Relaxed structures from a DFT study of rutile TiO2 with 2 Al for Ti and 1 O vacancy in 8 formula units; lowest arrangement found, (100) film at 0% biaxial strain

They can include metastable forms, forms that only their symmetry keeps from distorting, and reference structures, such as a clean host or a free molecule. Many lattices were held, and may come from another functional. Learned potentials proposed many of the starting structures, and made any amorphous part.

A crystal, started in the rutile structure (2 Al, 15 O and 6 Ti atoms), loosely relaxed in PBEsol while clamped as a (100) film:
23
Lattice="4.6162 4.6038 0.0263 4.4646 -4.4927 -0.0055 -4.561 -0.0761 -5.9065" pbc="T T T"
Ti 4.387 -0.059 -5.854
Ti -0.047 -0.008 -5.853
O 1.252 -3.183 -5.775
O 3.047 -1.398 -5.82
Al 2.151 2.184 -4.655
O 0.818 -0.893 -4.354
O -0.929 0.86 -4.353
O 3.593 0.968 -4.438
O 0.948 3.636 -4.433
Al 2.182 -2.258 -4.331
O 1.284 -3.151 -2.962
O 3.1 -1.345 -2.969
Ti 4.586 0.138 -2.962
Ti 0.263 0.301 -2.968
O 1.556 1.592 -3.001
O 3.578 -3.639 -1.532
Ti 2.287 -2.154 -1.541
O 0.81 -0.853 -1.528
O 5.408 -0.846 -1.485
O 3.603 0.964 -1.484
Ti 2.158 2.191 -1.184
O 5.85 1.402 -0.061
O 3.075 -1.369 -0.005

A crystal, started in the rutile structure (Al2Ti6O15), relaxed in PBEsol while clamped as a (100) film:
{"group": "Cm", "cell": {"a": 13.428, "b": 6.325, "c": 6.539, "beta": 118.58}, "sites": [["Al", "2a", 0.3664, 0.5, 0.3644], ["Al", "2a", 0.3946, 0, 0.9161], ["O", "2a", 0.0062, 0.5, 0.2109], ["O", "2a", 0.251, 0.5, 0.0524], ["O", "2a", 0.2513, 0.5, 0.448], ["O", "2a", 0.2541, 0, 0.9029], ["O", "2a", 0.4879, 0.5, 0.6852], ["O", "2a", 0.4936, 0.5, 0.302], ["O", "2a", 0.4971, 0, 0.8046], ["O", "4b", 0.125, 0.2992, 0.6242], ["O", "4b", 0.1294, 0.1907, 0.1243], ["O", "4b", 0.3682, 0.1956, 0.3664], ["O", "4b", 0.3769, 0.2971, 0.8747], ["Ti", "2a", 0.0999, 0, 0.6202], ["Ti", "2a", 0.1305, 0.5, 0.158], ["Ti", "2a", 0.2503, 0.5, 0.7669], ["Ti", "2a", 0.2515, 0, 0.1796], ["Ti", "2a", 0.4942, 0, 0.5213], ["Ti", "2a", 0.4966, 0.5, 0.0129]]}

A crystal, started in the rutile structure (Al2Ti6O15), relaxed in r2SCAN+rVV10 while clamped as a (100) film:
{"group": "Cm", "cell": {"a": 13.43, "b": 6.316, "c": 6.508, "beta": 118.38}, "sites": [["Al", "2a", 0.3664, 0.5, 0.3651], ["Al", "2a", 0.3944, 0, 0.9153], ["O", "2a", 0.0051, 0.5, 0.2097], ["O", "2a", 0.2513, 0.5, 0.0534], ["O", "2a", 0.2516, 0.5, 0.4482], ["O", "2a", 0.2546, 0, 0.9041], ["O", "2a", 0.4883, 0.5, 0.685], ["O", "2a", 0.4923, 0.5, 0.3009], ["O", "2a", 0.4976, 0, 0.8057], ["O", "4b", 0.1251, 0.2989, 0.6233], ["O", "4b", 0.1292, 0.1905, 0.1258], ["O", "4b", 0.3682, 0.1962, 0.3681], ["O", "4b", 0.3767, 0.2961, 0.8736], ["Ti", "2a", 0.1005, 0, 0.6192], ["Ti", "2a", 0.1304, 0.5, 0.1567], ["Ti", "2a", 0.2509, 0.5, 0.7655], ["Ti", "2a", 0.2519, 0, 0.1818], ["Ti", "2a", 0.4943, 0, 0.52], ["Ti", "2a", 0.4963, 0.5, 0.0122]]}

A crystal, started in the rutile structure (Al2Ti6O15), relaxed in LDA while clamped as a (100) film:
{"group": "Cm", "cell": {"a": 13.325, "b": 6.275, "c": 6.464, "beta": 118.51}, "sites": [["Al", "2a", 0.3663, 0.5, 0.365], ["Al", "2a", 0.3945, 0, 0.9154], ["O", "2a", 0.006, 0.5, 0.2122], ["O", "2a", 0.2505, 0.5, 0.0523], ["O", "2a", 0.2512, 0.5, 0.4491], ["O", "2a", 0.254, 0, 0.9029], ["O", "2a", 0.4876, 0.5, 0.6864], ["O", "2a", 0.4929, 0.5, 0.3016], ["O", "2a", 0.4986, 0, 0.8069], ["O", "4b", 0.125, 0.2988, 0.6239], ["O", "4b", 0.1293, 0.1907, 0.1253], ["O", "4b", 0.3683, 0.1961, 0.3675], ["O", "4b", 0.3766, 0.2964, 0.874], ["Ti", "2a", 0.1001, 0, 0.6206], ["Ti", "2a", 0.1302, 0.5, 0.1541], ["Ti", "2a", 0.2508, 0.5, 0.7638], ["Ti", "2a", 0.2517, 0, 0.1812], ["Ti", "2a", 0.4948, 0, 0.5189], ["Ti", "2a", 0.4969, 0.5, 0.0125]]}
